Relaxed crystal structures

LiIrO3 (R3c), relaxed in r2SCAN:
{"group": "R3c", "cell": {"a": 5.018, "c": 13.208}, "sites": [["Ir", "6a", 0, 0, 0], ["Li", "6a", 0, 0, 0.2119], ["O", "18b", 0.358, -0.004, 0.2521]]}

IrO2(OH) (C2/c), relaxed in r2SCAN:
{"group": "C2/c", "cell": {"a": 8.489, "b": 4.697, "c": 5.204, "beta": 121.05}, "sites": [["Ir", "4c", 0.25, 0.25, 0], ["O", "4e", 0, 0.5808, 0.25], ["O", "8f", 0.1699, 0.0842, 0.2479], ["H", "4e", 0, 0.3709, 0.25]]}

IrO3 (R-3c), relaxed in PBEsol:
{"group": "R-3c", "cell": {"a": 4.804, "c": 12.711}, "sites": [["Ir", "6b", 0, 0, 0], ["O", "18e", 0.3423, 0, 0.25]]}

Ir16O45(NO3) (R32), no spin, relaxed in r2SCAN:
{"group": "R32", "cell": {"a": 9.599, "c": 25.927}, "sites": [["N", "3a", 0, 0, 0], ["Ir", "6c", 0, 0, 0.1274], ["Ir", "6c", 0, 0, 0.3738], ["Ir", "18f", 0.4963, -0.0024, 0.1255], ["Ir", "18f", 0.5072, -0.0078, 0.3792], ["O", "9d", 0.134, 0, 0], ["O", "9d", 0.6723, 0, 0], ["O", "18f", 0.1746, 0.4965, -0.0013], ["O", "9e", 0.1693, 0, 0.5], ["O", "9e", 0.675, 0, 0.5], ["O", "18f", 0.1692, 0.5002, 0.4993], ["O", "18f", 0.8348, -0.0029, 0.248], ["O", "18f", 0.3314, 0.008, 0.2499], ["O", "18f", 0.8321, 0.5019, 0.2469], ["O", "18f", 0.3217, 0.4973, 0.2515]]}

Ir16O45(ClO3) (R3), no spin, relaxed in r2SCAN:
{"group": "R3", "cell": {"a": 9.73, "c": 26.071}, "sites": [["Cl", "3a", 0, 0, 0.0261], ["Ir", "3a", 0, 0, 0.9113], ["Ir", "3a", 0, 0, 0.2514], ["Ir", "3a", 0, 0, 0.4976], ["Ir", "3a", 0, 0, 0.7498], ["Ir", "9b", 0.4999, -0.0001, 0.0014], ["Ir", "9b", 0.4873, 0.9771, 0.2494], ["Ir", "9b", 0.4975, 0.0038, 0.4994], ["Ir", "9b", 0.4995, 0.0064, 0.7533], ["O", "9b", 0.1478, 0.1446, 0.0461], ["O", "9b", 0.6596, 0.1669, 0.0426], ["O", "9b", 0.1527, 0.67, 0.0419], ["O", "9b", 0.6581, 0.6675, 0.0431], ["O", "9b", 0.1589, 0.158, 0.5396], ["O", "9b", 0.6501, 0.1639, 0.5428], ["O", "9b", 0.1618, 0.6741, 0.541], ["O", "9b", 0.6689, 0.6774, 0.5385], ["O", "9b", 0.8454, 0.8269, 0.9506], ["O", "9b", 0.3441, 0.8347, 0.9591], ["O", "9b", 0.8387, 0.3357, 0.9607], ["O", "9b", 0.3497, 0.3342, 0.957], ["O", "9b", 0.8368, 0.8385, 0.4569], ["O", "9b", 0.3464, 0.8362, 0.4577], ["O", "9b", 0.8366, 0.3253, 0.4603], ["O", "9b", 0.3441, 0.3333, 0.4603]]}
